Relaxed crystal structures

Tl2PdF4 (C2/m), relaxed in r2SCAN:
{"group": "C2/m", "cell": {"a": 9.823, "b": 6.044, "c": 4.514, "beta": 86.03}, "sites": [["Tl", "4i", 0.3419, 0, 0.2949], ["Pd", "2a", 0, 0, 0], ["F", "8j", 0.1047, 0.2337, 0.1886]]}

NaPd2Tl (P63/mmc), relaxed in r2SCAN:
{"group": "P6_3/mmc", "cell": {"a": 4.622, "c": 8.572}, "sites": [["Tl", "2a", 0, 0, 0], ["Na", "2c", "1/3", "2/3", 0.25], ["Pd", "4f", "1/3", "2/3", 0.58]]}

KPd2Tl (P63/mmc), relaxed in r2SCAN:
{"group": "P6_3/mmc", "cell": {"a": 4.696, "c": 11.518}, "sites": [["Tl", "2a", 0, 0, 0], ["K", "2c", "1/3", "2/3", 0.25], ["Pd", "4f", "1/3", "2/3", 0.527]]}

Li3Pd2Tl (P-62m), relaxed in r2SCAN:
{"group": "P-62m", "cell": {"a": 4.977, "c": 4.383}, "sites": [["Tl", "1a", 0, 0, 0], ["Pd", "2c", "1/3", "2/3", 0], ["Li", "3g", 0.3667, 0, 0.5]]}

Na2Pd3Tl (P6/mmm), relaxed in r2SCAN:
{"group": "P6/mmm", "cell": {"a": 5.514, "c": 4.951}, "sites": [["Tl", "1a", 0, 0, 0], ["Pd", "3f", 0.5, 0, 0], ["Na", "2d", "1/3", "2/3", 0.5]]}

Li2PdTl (I4/mmm), relaxed in r2SCAN:
{"group": "I4/mmm", "cell": {"a": 4.111, "c": 7.693}, "sites": [["Li", "4d", 0, 0.5, 0.25], ["Pd", "2a", 0, 0, 0], ["Tl", "2b", 0, 0, 0.5]]}

PdTl (Pmmm), no spin, relaxed in r2SCAN:
{"group": "Pmmm", "cell": {"a": 3.087, "b": 3.127, "c": 4.51}, "sites": [["Tl", "1a", 0, 0, 0], ["Pd", "1g", 0, 0.5, 0.5]]}

NaMgPd3Tl (P-6m2), relaxed in r2SCAN:
{"group": "P-6m2", "cell": {"a": 5.594, "c": 4.514}, "sites": [["Tl", "1a", 0, 0, 0], ["Pd", "3j", 0.5032, 0.4968, 0], ["Na", "1d", "1/3", "2/3", 0.5], ["Mg", "1f", "2/3", "1/3", 0.5]]}

Na3Pd6Tl2 (Pmm2), relaxed in r2SCAN:
{"group": "Pmm2", "cell": {"a": 5.434, "b": 5.021, "c": 9.452}, "sites": [["Tl", "1a", 0, 0, 0], ["Tl", "1c", 0.5, 0, 0.4996], ["Pd", "1c", 0.5, 0, -0.004], ["Pd", "1a", 0, 0, 0.5021], ["Pd", "2e", 0.2509, 0, 0.2488], ["Pd", "2e", 0.2522, 0, 0.7506], ["Na", "1b", 0, 0.5, 0.3447], ["Na", "1b", 0, 0.5, 0.7115], ["Na", "1d", 0.5, 0.5, 0.1212]]}

Na3Pd4Tl2 (Immm), relaxed in r2SCAN:
{"group": "Immm", "cell": {"a": 4.663, "b": 8.418, "c": 10.534}, "sites": [["Na", "2a", 0, 0, 0], ["Na", "4h", 0, 0.2023, 0.5], ["Pd", "8l", 0, 0.1688, 0.232], ["Tl", "4j", 0.5, 0, 0.2552]]}

NaPdTl (Pmmm), no spin, relaxed in r2SCAN:
{"group": "Pmmm", "cell": {"a": 3.173, "b": 4.476, "c": 5.166}, "sites": [["Tl", "1a", 0, 0, 0], ["Pd", "1f", 0.5, 0.5, 0], ["Na", "1g", 0, 0.5, 0.5]]}

NaPdTl (Fmmm), relaxed in r2SCAN:
{"group": "Fmmm", "cell": {"a": 5.702, "b": 9.107, "c": 10.04}, "sites": [["Na", "8h", 0, 0.1737, 0], ["Pd", "8f", 0.25, 0.25, 0.25], ["Tl", "8i", 0, 0, 0.3325]]}
